Relaxed point defects in Cd4P2O9 (P21/c)

Each is one defect in a periodic cell, named by the atoms that it adds and removes. Nearby atoms may have rearranged, and its site needn't be the most stable one. Unless it was free, the lattice is the bulk crystal's, which may come from another functional.

One O vacancy (Cd32O71P16, charge +2), loosely relaxed in r2SCAN:
119
Lattice="5.9437 0 -9.0019 -4.6735 8.4628 -8.832 4.6735 8.4628 8.832" pbc="T T T"
O 0.497 8.484 -16.426
O 2.631 8.176 -14.638
Cd 1.574 6.311 -13.802
Cd 1.809 9.658 -13.356
O 2.543 11.623 -12.845
Cd 3.887 4.547 -11.796
O 2.211 8.259 -11.659
O 0.428 11.031 -11.681
Cd 4.046 13.52 -11.527
O -1.498 7.938 -11.079
P 3.675 8.365 -11.121
O 2.042 4.173 -10.66
O 4.061 6.954 -10.598
Cd 0.42 8.811 -10.511
O 2.303 12.374 -10.505
O 3.825 9.441 -10.048
Cd -1.319 6.238 -9.371
O 0.674 7.028 -9.153
Cd 2.392 5.825 -9.128
Cd 5.849 6.86 -9.006
Cd 5.914 15.282 -8.92
O 0.59 9.884 -8.655
Cd -1.125 11.029 -8.667
Cd 2.581 10.674 -8.57
O 4.278 5.545 -8.059
O 4.217 13.939 -8.073
O 4.643 3.066 -7.926
O -2.52 7.504 -7.888
O 4.563 11.471 -7.934
O 1.689 4.136 -7.756
O 5.133 8.482 -7.586
O 1.413 12.454 -7.617
Cd 0.909 8.076 -7.296
O -2.686 10.003 -7.25
P 4.726 4.389 -7.13
P 4.624 12.781 -7.121
O 6.186 4.736 -6.758
P -2.362 8.543 -6.775
O 2.807 8.97 -6.712
P 0.311 12.923 -6.684
O 6.066 13.113 -6.69
P 0.73 4.362 -6.592
P 4.185 0.075 -6.421
P 4.257 8.604 -6.336
O -0.922 8.563 -6.191
O 0.944 5.802 -6.018
O 3.864 4.306 -5.859
O 3.683 12.691 -5.907
O 7.302 8.362 -5.711
O -0.095 11.886 -5.611
O 4.271 15.694 -5.594
O 4.535 1.253 -5.472
O 0.968 3.301 -5.504
O 4.314 7.291 -5.508
O 4.745 9.755 -5.425
Cd 6.343 6.428 -5.029
O -2.344 5.635 -4.629
Cd 2.804 5.914 -4.589
Cd -0.684 6.916 -4.611
Cd 2.839 14.337 -4.509
Cd 3.139 2.659 -4.422
Cd 3.255 11.016 -4.392
Cd 6.65 10.031 -4.334
O 8.353 11.257 -4.342
Cd -0.283 10.545 -3.87
O 1.235 7.187 -3.587
O 1.278 15.651 -3.594
O 1.714 9.644 -3.503
O 5.018 13.652 -3.454
O 1.715 1.196 -3.439
O 5.532 5.025 -3.436
O -1.417 8.759 -3.354
O 2.07 12.601 -3.199
P 6.132 3.713 -2.983
O 2.421 4.301 -2.975
O 5.065 11.137 -2.982
O 6.944 8.348 -2.796
P 1.705 8.334 -2.663
P 1.736 16.792 -2.645
O -0.026 3.816 -2.405
P 5.264 12.569 -2.393
O -0.23 12.167 -2.282
O 3.128 7.95 -2.229
P 8.389 8.401 -2.215
P 1.366 4.153 -1.864
P 1.25 12.522 -1.899
Cd 5.094 8.716 -1.729
O 8.654 7.006 -1.539
O 0.771 8.496 -1.461
O 4.272 12.765 -1.25
O 8.563 9.537 -1.204
O 1.297 13.848 -1.118
O 1.339 5.449 -1.023
O 1.691 11.367 -0.987
O 1.744 2.976 -0.924
Cd 3.24 6.283 -0.377
O 5.263 6.892 -0.38
Cd 6.927 5.658 -0.164
Cd 0.079 1.662 -0.035
Cd 0.074 10.112 0.023
O 5.306 9.844 0.079
Cd 3.609 11.096 0.127
Cd 7.286 10.675 0.332
O 2.071 7.603 1.021
O 3.653 4.609 1.294
Cd 5.459 8.074 1.444
O 1.953 10.099 1.538
O 3.949 12.756 1.677
O 7.438 8.819 1.912
P 2.258 8.674 2.098
O 3.73 8.695 2.635
O 5.402 5.823 2.754
Cd 2.128 12.328 2.815
Cd 2.138 3.886 2.928
Cd 4.014 7.018 4.16
O 2.424 5.615 4.279
Cd 4.401 10.487 4.756
O 3.395 8.595 5.613
O 5.518 8.438 7.429

One Cd vacancy (Cd31O72P16, charge -2), loosely relaxed in r2SCAN:
119
Lattice="5.9437 0 -9.0019 -4.6735 8.4628 -8.832 4.6735 8.4628 8.832" pbc="T T T"
O 0.519 8.493 -16.431
O 2.587 8.534 -14.51
Cd 1.666 6.746 -13.421
O 3.573 11.2 -13.156
Cd 1.787 10.023 -12.883
Cd 3.857 13.021 -11.875
Cd 3.832 4.662 -11.761
O 2.199 8.209 -11.63
P 3.659 8.237 -11.115
O -1.505 7.987 -11.038
O 2.014 12.767 -10.733
O 2.007 4.184 -10.629
O 3.904 6.854 -10.411
O 3.889 9.417 -10.153
Cd -1.27 6.479 -9.435
O 0.715 9.911 -9.131
Cd 2.27 5.833 -8.997
Cd 5.826 6.82 -8.978
Cd -1.006 11.027 -8.968
Cd 5.955 15.227 -8.897
Cd 2.606 10.74 -8.791
O 0.476 6.578 -8.265
O 4.255 5.488 -8.068
O 4.55 11.526 -8.062
O 4.24 14.015 -8.083
O 4.667 3.026 -7.929
O 1.657 12.595 -7.792
O 1.707 4.013 -7.654
O -2.563 7.554 -7.691
O 5.102 8.544 -7.639
Cd 0.776 8.512 -7.547
O -2.631 10.087 -7.36
P 4.681 12.816 -7.208
P 4.715 4.35 -7.131
O 6.153 13.107 -6.918
O 6.172 4.72 -6.767
O 2.777 9.066 -6.785
P -2.407 8.696 -6.681
P 0.673 12.759 -6.639
P 0.754 4.074 -6.468
P 4.286 0.121 -6.367
P 4.205 8.658 -6.399
O -0.939 8.722 -6.102
O 0.927 14.131 -5.951
O 3.868 4.263 -5.864
O 3.837 12.707 -5.934
O 7.213 8.403 -5.734
O 1.001 2.814 -5.592
O 0.956 5.347 -5.632
O 4.25 7.322 -5.62
O 0.829 11.592 -5.641
O 4.353 15.727 -5.562
O 4.678 1.275 -5.424
O 4.671 9.786 -5.44
Cd 6.292 6.447 -5.087
Cd -0.549 6.837 -4.835
O -2.375 5.754 -4.601
Cd 2.998 11.038 -4.595
Cd 3.059 2.535 -4.499
Cd 2.916 5.881 -4.468
Cd 2.923 14.343 -4.507
Cd 6.563 10.089 -4.352
O 8.283 11.314 -4.309
Cd -0.421 10.314 -4.129
O 1.286 7.174 -3.595
O 1.297 15.631 -3.595
O 1.642 1.173 -3.377
O 5.051 5.576 -3.389
O 1.617 9.644 -3.45
O 5.061 13.732 -3.44
O 4.987 3.038 -3.252
O -1.313 8.374 -3.284
O 2.15 12.655 -3.156
O 2.142 4.188 -3.096
O 4.988 11.213 -3.023
O 6.908 8.402 -2.821
P 1.69 8.319 -2.646
P 1.735 16.758 -2.61
P 5.233 4.34 -2.483
P 5.23 12.614 -2.396
O -0.199 3.755 -2.262
P 8.369 8.36 -2.261
O -0.176 12.244 -2.261
O 3.127 7.989 -2.21
P 1.249 4.11 -1.864
P 1.283 12.575 -1.891
Cd 5.079 8.711 -1.697
O 8.596 6.972 -1.617
O 0.791 8.413 -1.408
O 0.796 16.824 -1.385
O 4.281 4.441 -1.299
O 8.584 9.513 -1.261
O 4.262 12.854 -1.244
O 1.301 5.428 -1.06
O 1.389 13.886 -1.082
O 1.703 11.395 -0.979
O 1.676 2.963 -0.918
Cd 7.009 5.882 -0.259
Cd 3.293 6.199 -0.324
O 5.26 7.055 -0.184
Cd 0.063 10.13 -0.086
Cd 0.117 1.616 -0.03
O 5.334 9.932 0.046
Cd 3.596 11.148 0.095
Cd 7.343 10.68 0.251
O 2.013 7.379 1.115
O 1.995 9.923 1.393
O 3.903 4.29 1.581
Cd 5.504 8.294 1.558
O 3.964 12.496 1.846
O 7.522 8.895 2.001
P 2.219 8.56 2.083
O 3.671 8.537 2.666
Cd 2.121 3.744 2.772
Cd 2.064 12.469 2.892
O 2.333 5.619 4.111
Cd 4.058 6.84 4.196
Cd 4.313 10.465 4.848
O 3.36 8.535 5.548

One Cd vacancy (Cd31O72P16, charge -1, atomic moments summing to 0.9 μB), loosely relaxed in r2SCAN:
119
Lattice="5.9437 0 -9.0019 -4.6735 8.4628 -8.832 4.6735 8.4628 8.832" pbc="T T T"
O 0.497 8.495 -16.459
O 2.541 8.498 -14.544
Cd 1.629 6.768 -13.399
O 3.567 11.208 -13.12
Cd 1.791 10.018 -12.921
Cd 3.817 4.604 -11.773
Cd 3.823 13.051 -11.836
O 2.212 8.232 -11.615
O -1.517 8.068 -11.071
P 3.666 8.27 -11.093
O 2.003 12.673 -10.685
O 2.005 4.2 -10.615
O 3.941 6.887 -10.41
O 3.887 9.442 -10.116
Cd -1.342 6.526 -9.501
Cd 2.357 5.876 -9.049
Cd 5.871 6.812 -8.963
Cd -1.061 10.956 -8.971
O 0.682 9.784 -8.938
Cd 5.909 15.224 -8.917
Cd 2.634 10.678 -8.768
O 0.591 6.96 -8.652
O 4.201 13.992 -8.095
O 4.64 3.053 -7.958
O 4.282 5.525 -8.035
O 4.578 11.51 -8.045
O 1.661 12.464 -7.793
O 1.668 4.147 -7.726
O -2.554 7.489 -7.703
O 5.152 8.527 -7.615
O -2.625 10.022 -7.392
Cd 0.807 8.489 -7.211
P 4.688 12.815 -7.214
P 4.71 4.354 -7.119
O 6.157 13.159 -6.958
O 2.83 9.025 -6.798
O 6.161 4.685 -6.72
P -2.428 8.64 -6.695
P 0.689 12.615 -6.618
P 0.729 4.22 -6.523
P 4.273 0.142 -6.387
P 4.257 8.637 -6.379
O -0.985 8.65 -6.058
O 3.825 4.258 -5.877
O 3.868 12.7 -5.925
O 0.928 13.98 -5.926
O 0.956 5.542 -5.759
O 7.24 8.401 -5.739
O 0.963 2.985 -5.625
O 4.29 7.312 -5.584
O 0.889 11.436 -5.637
O 4.325 15.75 -5.58
O 4.684 1.297 -5.451
O 4.69 9.779 -5.425
Cd 6.319 6.451 -5.028
Cd -0.585 6.832 -4.672
O -2.412 5.763 -4.557
Cd 3.04 11.038 -4.556
Cd 3.043 2.533 -4.525
Cd 2.928 5.879 -4.461
Cd 2.915 14.331 -4.549
O 8.279 11.316 -4.373
Cd 6.573 10.084 -4.348
Cd -0.393 10.399 -3.999
O 1.306 7.167 -3.561
O 1.312 15.631 -3.629
O 1.591 1.181 -3.451
O 1.661 9.634 -3.416
O 5.053 13.755 -3.43
O 5.058 5.51 -3.342
O 4.959 2.966 -3.208
O -1.296 8.445 -3.249
O 2.174 12.66 -3.151
O 2.15 4.189 -3.115
O 4.973 11.242 -2.986
O 6.882 8.364 -2.856
P 1.715 16.782 -2.655
P 1.715 8.314 -2.613
P 5.223 4.267 -2.446
P 5.223 12.648 -2.378
O -0.2 3.748 -2.309
P 8.345 8.33 -2.282
O -0.168 12.247 -2.315
O 3.149 7.96 -2.173
P 1.243 4.088 -1.891
P 1.281 12.586 -1.906
Cd 5.098 8.726 -1.687
O 8.565 6.94 -1.634
O 0.812 8.413 -1.379
O 8.535 9.486 -1.279
O 4.275 4.365 -1.249
O 4.273 12.929 -1.212
O 1.302 5.391 -1.062
O 1.355 13.906 -1.11
O 1.654 2.917 -0.966
O 1.694 11.423 -0.972
Cd 3.293 6.207 -0.393
Cd 6.963 5.825 -0.23
O 5.26 7.052 -0.173
Cd 0.075 1.607 -0.061
O 5.327 9.979 0.038
Cd 0.104 10.126 -0.041
Cd 3.587 11.193 0.104
Cd 7.322 10.744 0.223
O 2.062 7.365 1.121
O 2.039 9.913 1.386
Cd 5.51 8.335 1.533
O 3.922 4.113 1.617
O 3.94 12.672 1.78
O 7.51 8.948 1.995
P 2.252 8.551 2.086
O 3.704 8.539 2.683
Cd 2.112 3.719 2.8
Cd 2.055 12.529 2.868
O 2.345 5.603 4.116
Cd 4.078 6.807 4.176
Cd 4.285 10.436 4.763
O 3.34 8.51 5.533
O 5.453 8.366 7.405

One P vacancy (Cd32O72P15, charge -5), loosely relaxed in r2SCAN:
119
Lattice="5.9437 0 -9.0019 -4.6735 8.4628 -8.832 4.6735 8.4628 8.832" pbc="T T T"
O 0.488 8.462 -16.435
O 2.636 8.465 -14.488
Cd 1.74 6.681 -13.589
O 3.524 11.194 -13.342
Cd 1.705 10.509 -12.537
Cd 3.744 13.027 -11.931
Cd 3.821 4.625 -11.829
O 2.265 8.215 -11.664
O -0.236 10.427 -11.681
P 3.708 8.195 -11.086
O -1.613 7.683 -11.037
O 2.001 4.234 -10.693
O 2.441 11.918 -10.699
Cd 0.345 8.589 -10.557
O 3.923 6.777 -10.448
O 3.899 9.282 -10.032
Cd -1.407 6.162 -9.2
Cd 5.595 15.238 -9.124
Cd 2.306 5.782 -8.994
O 0.587 6.989 -8.989
Cd 5.744 6.862 -8.923
O 0.653 9.945 -8.82
Cd 2.667 10.835 -8.774
O 4.288 13.999 -7.959
O 4.617 3.071 -7.86
O 4.193 5.528 -7.928
O 1.622 12.631 -7.857
O 4.682 11.528 -7.834
O 1.743 4.004 -7.747
O -2.39 7.405 -7.587
O 5.148 8.574 -7.57
O -2.554 9.944 -7.363
Cd 0.785 8.394 -7.349
P 4.677 4.367 -7.022
P 4.683 12.862 -7.038
O 2.78 9.053 -6.844
O 6.155 4.73 -6.726
P 0.689 12.826 -6.684
P 0.709 4.128 -6.628
P -2.331 8.597 -6.622
O 6.093 13.14 -6.46
P 4.181 8.619 -6.365
P 4.358 0.232 -6.314
O 0.794 5.509 -5.979
O -0.867 8.644 -5.978
O 0.967 14.2 -5.983
O 3.709 12.751 -5.846
O 3.895 4.267 -5.706
O 4.19 7.278 -5.656
O 7.356 8.514 -5.71
O 0.818 11.681 -5.653
O 0.934 2.96 -5.646
O 4.875 1.423 -5.529
O 4.599 9.74 -5.373
O 4.363 15.874 -5.442
Cd 6.35 6.55 -5.138
O -2.18 5.826 -4.606
Cd 2.949 11.06 -4.56
Cd 3.06 2.473 -4.478
Cd -0.257 6.823 -4.518
Cd 6.534 10.267 -4.476
Cd 2.901 14.409 -4.492
Cd -0.51 10.356 -4.226
Cd 3.421 5.712 -3.634
O 1.444 9.715 -3.54
O 1.157 15.52 -3.533
O 1.63 1.039 -3.36
O 1.691 7.244 -3.392
O 4.982 11.457 -3.257
O 5.048 14.002 -3.308
O 1.711 4.155 -3.189
O 5.464 6.393 -3.214
O -1.244 8.377 -3.221
O 2.156 12.713 -3.099
O 7.057 8.877 -2.808
P 1.771 8.55 -2.557
P 1.65 16.64 -2.584
P 5.222 12.734 -2.447
P 8.471 8.545 -2.304
O -0.203 12.245 -2.33
O -0.406 3.567 -2.053
O 3.172 8.803 -2.021
P 1.225 12.564 -1.89
P 1.045 4.079 -1.807
O 8.538 7.109 -1.759
Cd 5.255 8.148 -1.814
O 3.786 4.817 -1.581
O 0.785 8.495 -1.383
Cd 5.996 5.18 -1.312
O 0.814 16.775 -1.306
O 8.832 9.594 -1.226
O 4.275 12.776 -1.248
O 1.014 5.419 -1.068
O 1.677 11.394 -0.983
O 1.26 13.841 -1.004
O 1.651 3 -0.875
Cd 3.917 2.833 -0.812
Cd 3.682 10.774 -0.213
O 5.215 6.787 -0.097
O 5.492 9.677 -0.119
Cd 3.168 6.038 0.024
Cd 0.066 10.155 -0.005
Cd 0.199 1.627 0.107
Cd 7.377 10.605 0.2
O 1.884 7.339 1.166
O 2.081 9.88 1.288
Cd 5.791 8.019 1.456
O 3.975 12.44 1.522
O 3.898 4.393 1.585
P 2.286 8.556 2.041
O 7.551 9.05 2.161
O 3.773 8.434 2.465
Cd 2.11 3.665 2.595
Cd 2.232 12.66 2.741
O 2.366 5.576 4.02
Cd 4.001 6.879 4.13
O 2.389 11.397 4.496
Cd 4.375 10.59 4.864
O 3.482 8.664 5.502

One P vacancy (Cd32O72P15, charge -4, atomic moments summing to 0.9 μB), loosely relaxed in r2SCAN:
119
Lattice="5.9437 0 -9.0019 -4.6735 8.4628 -8.832 4.6735 8.4628 8.832" pbc="T T T"
O 0.502 8.459 -16.42
O 2.627 8.492 -14.48
Cd 1.733 6.678 -13.6
O 3.522 11.181 -13.354
Cd 1.706 10.45 -12.587
Cd 3.766 12.98 -11.949
Cd 3.799 4.631 -11.828
O 2.254 8.222 -11.664
O -0.221 10.46 -11.642
P 3.699 8.195 -11.085
O -1.604 7.697 -11.033
O 2.002 4.212 -10.674
O 2.423 11.917 -10.713
O 3.912 6.774 -10.451
Cd 0.357 8.578 -10.539
O 3.891 9.278 -10.026
Cd -1.419 6.166 -9.203
Cd 5.591 15.235 -9.117
Cd 2.291 5.752 -8.977
O 0.581 6.974 -8.977
Cd 5.716 6.879 -8.927
O 0.664 9.926 -8.791
Cd 2.671 10.829 -8.779
O 4.264 13.992 -7.974
O 4.195 5.52 -7.931
O 1.596 12.654 -7.911
O 4.63 3.062 -7.843
O 4.664 11.522 -7.834
O 1.753 3.967 -7.718
O -2.398 7.402 -7.57
O 5.139 8.576 -7.554
O -2.548 9.945 -7.372
Cd 0.791 8.356 -7.33
P 4.69 4.367 -7.02
P 4.663 12.861 -7.046
O 2.771 9.049 -6.817
O 6.165 4.739 -6.727
P 0.669 12.857 -6.731
P 0.726 4.112 -6.592
P -2.336 8.603 -6.616
O 6.073 13.141 -6.468
P 4.174 8.62 -6.35
P 4.333 0.195 -6.32
O 0.943 14.255 -6.065
O 0.807 5.508 -5.971
O -0.871 8.654 -5.975
O 3.683 12.753 -5.856
O 3.913 4.277 -5.698
O 7.36 8.521 -5.698
O 0.793 11.741 -5.678
O 0.977 2.978 -5.575
O 4.188 7.27 -5.647
O 4.803 1.392 -5.503
O 4.357 15.837 -5.45
O 4.593 9.731 -5.35
Cd 6.379 6.552 -5.146
O -2.195 5.829 -4.611
Cd 2.955 11.07 -4.55
Cd 3.062 2.486 -4.453
Cd -0.282 6.83 -4.53
Cd 6.531 10.293 -4.489
Cd 2.908 14.401 -4.473
Cd -0.505 10.355 -4.236
Cd 3.435 5.816 -3.809
O 1.446 9.721 -3.545
O 1.175 15.542 -3.548
O 1.672 7.248 -3.399
O 1.633 1.065 -3.332
O 5.052 13.988 -3.288
O 5.455 6.402 -3.223
O -1.258 8.382 -3.223
O 4.973 11.444 -3.235
O 1.902 4.208 -3.116
O 2.157 12.714 -3.097
O 7.064 8.924 -2.801
P 1.751 8.553 -2.558
P 1.657 16.653 -2.579
P 5.221 12.721 -2.426
P 8.468 8.573 -2.284
O -0.195 12.22 -2.327
O -0.323 3.638 -2.155
O 3.15 8.783 -2.005
Cd 5.241 8.204 -1.886
P 1.231 12.555 -1.884
P 1.106 4.113 -1.806
O 8.503 7.144 -1.719
O 3.874 4.811 -1.607
O 0.761 8.499 -1.391
Cd 6.089 5.218 -1.342
O 0.818 16.768 -1.301
O 8.847 9.633 -1.22
O 4.277 12.764 -1.221
O 1.068 5.444 -1.041
O 1.689 11.392 -0.976
O 1.252 13.839 -1.006
O 1.679 3.034 -0.854
Cd 3.93 2.799 -0.765
O 5.118 6.766 -0.213
Cd 3.695 10.763 -0.186
O 5.484 9.602 -0.088
Cd 3.095 6.042 0.012
Cd 0.065 10.161 -0.001
Cd 0.213 1.622 0.115
Cd 7.373 10.561 0.244
O 1.853 7.338 1.179
O 2.079 9.875 1.284
Cd 5.759 7.911 1.443
O 3.877 4.405 1.521
O 3.993 12.387 1.575
P 2.278 8.555 2.044
O 7.532 8.968 2.109
O 3.768 8.413 2.454
Cd 2.115 3.663 2.588
Cd 2.217 12.672 2.734
O 2.386 5.568 4.023
Cd 3.999 6.891 4.154
O 2.388 11.41 4.497
Cd 4.354 10.565 4.843
O 3.487 8.658 5.524

One interstitial O atom (Cd32O73P16, charge -2), loosely relaxed in r2SCAN:
121
Lattice="5.9437 0 -9.0019 -4.6735 8.4628 -8.832 4.6735 8.4628 8.832" pbc="T T T"
O 0.585 8.426 -16.451
O 2.806 8.503 -14.702
Cd 1.796 6.462 -14.528
Cd 1.868 9.994 -13.191
O 3.541 11.268 -13.113
Cd 3.701 4.505 -11.89
Cd 3.821 13.012 -11.782
O 2.185 8.422 -11.588
O -1.477 7.838 -11.398
P 3.642 8.385 -11.04
O 1.98 12.647 -10.659
O 2.013 4.024 -10.599
Cd 0.31 8.407 -10.461
O 3.864 7.008 -10.356
O 3.863 9.553 -10.06
Cd 2.35 5.758 -9.108
Cd 5.848 6.792 -8.983
Cd 5.941 15.071 -9.003
O 0.535 6.816 -8.946
O 0.579 9.844 -8.888
Cd -1.071 11.169 -8.799
Cd -1.474 5.966 -8.741
Cd 2.473 10.753 -8.718
O 4.272 5.459 -8.084
O 4.702 2.999 -7.916
O -1.877 8.183 -7.947
O 4.387 11.39 -7.888
O 1.431 12.614 -7.87
O 4.287 13.861 -7.88
O 1.779 4.077 -7.712
O 5.083 8.475 -7.622
Cd 0.777 8.211 -7.344
P 4.728 4.331 -7.128
O -2.473 10.434 -7.129
P 4.446 12.626 -6.949
O 2.738 8.952 -6.784
O 6.158 4.744 -6.729
P -2.089 8.989 -6.691
P 0.478 12.997 -6.737
P 0.798 4.217 -6.554
P 4.288 0.063 -6.426
P 4.174 8.569 -6.395
O 5.747 12.608 -6.167
O 3.852 4.231 -5.876
O 0.971 5.601 -5.874
O -0.708 8.978 -5.901
O 3.311 12.62 -5.905
O 7.23 8.369 -5.747
O 1.02 3.048 -5.576
O 4.216 7.234 -5.616
O 0.413 11.945 -5.648
O 4.362 15.672 -5.618
O 4.659 1.222 -5.474
O 4.642 9.676 -5.42
Cd 6.247 6.456 -5.037
O -2.333 5.739 -4.583
Cd -0.623 6.932 -4.631
Cd 3.076 2.529 -4.513
Cd 2.881 5.838 -4.457
Cd 3.103 10.934 -4.455
Cd 6.571 10.107 -4.445
Cd 3.048 14.326 -4.283
Cd -0.391 10.471 -4.063
O 1.231 15.584 -3.704
O 1.618 1.131 -3.487
O 1.273 7.143 -3.536
O 5.061 5.396 -3.424
O 1.613 9.614 -3.441
O 5.065 13.597 -3.386
O 5.002 2.849 -3.191
O -1.346 8.539 -3.208
O 2.128 12.483 -3.221
O 2.088 4.159 -3.132
O 4.998 11.063 -2.967
O 6.955 8.401 -2.833
P 1.721 16.697 -2.746
P 1.686 8.311 -2.61
P 5.224 4.198 -2.473
O -0.257 3.746 -2.305
O -0.206 12.127 -2.3
P 5.217 12.494 -2.35
O 3.132 7.991 -2.191
P 8.394 8.357 -2.244
P 1.257 12.512 -1.958
P 1.194 4.064 -1.893
Cd 5.113 8.766 -1.72
O 8.63 6.963 -1.576
O 0.789 8.424 -1.376
O 1.352 13.909 -1.374
O 0.947 16.772 -1.427
O 4.213 4.34 -1.346
O 8.599 9.499 -1.228
O 4.254 12.689 -1.189
O 1.283 5.365 -1.064
O 1.626 2.879 -0.99
O 1.656 11.429 -0.921
Cd 3.32 6.197 -0.394
O 5.337 7.002 -0.377
Cd 7.094 5.832 -0.205
Cd 0.115 1.541 -0.068
Cd -0.011 10.154 -0.038
O 5.339 9.852 0.137
Cd 3.559 10.991 0.132
Cd 7.336 10.652 0.284
O 2.043 7.399 1.079
O 3.718 4.641 1.428
O 1.928 9.934 1.394
O 1.479 14.206 1.382
Cd 5.514 8.072 1.507
O 4.037 12.607 1.697
O 7.538 8.83 1.914
P 2.218 8.566 2.062
O 5.509 5.945 2.636
O 3.678 8.609 2.618
Cd 2.039 12.494 2.666
Cd 2.178 3.942 2.875
Cd 3.995 6.897 4.144
O 2.286 5.7 4.269
O 2.365 11.282 4.455
Cd 4.318 10.467 4.736
O 3.418 8.548 5.598

One interstitial O atom (Cd32O73P16, charge -1, atomic moments summing to 0.9 μB), loosely relaxed in r2SCAN:
121
Lattice="5.9437 0 -9.0019 -4.6735 8.4628 -8.832 4.6735 8.4628 8.832" pbc="T T T"
O 0.563 8.474 -16.457
O 2.724 8.471 -14.609
Cd 1.7 6.458 -14.111
O 3.56 11.255 -13.153
Cd 1.847 10.032 -13.148
Cd 3.768 4.462 -11.807
Cd 3.815 13.006 -11.814
O 2.176 8.384 -11.604
O -1.492 7.828 -11.362
P 3.635 8.372 -11.046
O 1.98 12.64 -10.688
O 2.003 4.063 -10.614
Cd 0.311 8.436 -10.459
O 3.872 6.995 -10.367
O 3.833 9.539 -10.062
Cd 2.35 5.79 -9.113
Cd 5.855 6.793 -8.988
Cd 5.893 15.198 -9.013
Cd -1.444 5.928 -8.862
O 0.527 6.835 -8.949
O 0.573 9.805 -8.829
Cd -1.044 11.157 -8.775
Cd 2.495 10.694 -8.644
O 4.266 5.482 -8.079
O 4.304 13.9 -7.967
O 4.667 3.016 -7.937
O -2.094 7.95 -7.856
O 4.445 11.426 -7.925
O 1.513 12.594 -7.852
O 1.739 4.101 -7.739
O 5.082 8.481 -7.633
Cd 0.78 8.161 -7.297
O -2.519 10.305 -7.176
P 4.704 4.338 -7.135
P 4.527 12.686 -7.033
O 2.739 8.954 -6.797
O 6.139 4.718 -6.726
P -2.194 8.875 -6.653
P 0.562 12.932 -6.701
P 0.757 4.253 -6.588
P 4.279 0.097 -6.425
P 4.182 8.587 -6.401
O 5.902 12.758 -6.368
O 0.891 14.344 -6.141
O 3.814 4.239 -5.892
O 0.927 5.637 -5.906
O -0.783 8.878 -5.93
O 3.478 12.666 -5.909
O 7.233 8.366 -5.762
O 0.943 3.09 -5.604
O 4.228 7.264 -5.602
O 0.578 11.848 -5.635
O 4.336 15.695 -5.627
O 4.654 1.244 -5.465
O 4.635 9.721 -5.452
Cd 6.254 6.448 -5.047
Cd -0.613 6.917 -4.583
Cd 3.051 2.538 -4.535
O -2.328 5.718 -4.505
Cd 2.89 5.846 -4.469
Cd 6.568 10.083 -4.455
Cd 3.066 10.977 -4.488
O 8.31 11.266 -4.492
Cd 2.985 14.35 -4.345
Cd -0.39 10.449 -4.084
O 1.202 15.569 -3.656
O 1.625 1.117 -3.502
O 1.301 7.15 -3.543
O 1.617 9.625 -3.45
O 5.045 5.386 -3.433
O 5.099 13.667 -3.43
O 4.972 2.84 -3.172
O -1.351 8.542 -3.21
O 2.129 12.555 -3.19
O 2.098 4.157 -3.144
O 5.008 11.128 -3.047
O 6.942 8.401 -2.857
P 1.712 16.7 -2.731
P 1.697 8.324 -2.613
P 5.213 4.196 -2.472
P 5.23 12.536 -2.404
O -0.219 3.691 -2.277
P 8.385 8.365 -2.266
O -0.205 12.15 -2.307
O 3.136 8.018 -2.175
P 1.23 4.052 -1.888
P 1.247 12.522 -1.936
Cd 5.128 8.733 -1.72
O 8.613 6.975 -1.599
O 0.782 8.424 -1.391
O 0.932 16.809 -1.417
O 4.227 4.347 -1.324
O 8.589 9.513 -1.258
O 4.243 12.711 -1.258
O 1.328 13.881 -1.24
O 1.294 5.359 -1.068
O 1.681 2.88 -0.98
O 1.661 11.409 -0.939
Cd 3.32 6.183 -0.372
Cd 7.079 5.813 -0.255
O 5.326 6.991 -0.346
Cd 0.107 1.594 -0.076
Cd 0 10.132 -0.048
O 5.342 9.849 0.116
Cd 3.567 10.973 0.08
Cd 7.323 10.664 0.267
O 2.043 7.379 1.074
O 1.954 9.92 1.373
O 3.791 4.553 1.49
Cd 5.532 8.069 1.515
O 1.471 14.4 1.508
O 3.991 12.667 1.625
O 7.525 8.871 1.929
P 2.226 8.554 2.049
O 3.688 8.581 2.609
Cd 2.154 3.888 2.826
Cd 2.142 12.525 2.779
Cd 3.99 6.873 4.134
O 2.287 5.666 4.218
Cd 4.323 10.436 4.731
O 3.407 8.541 5.572
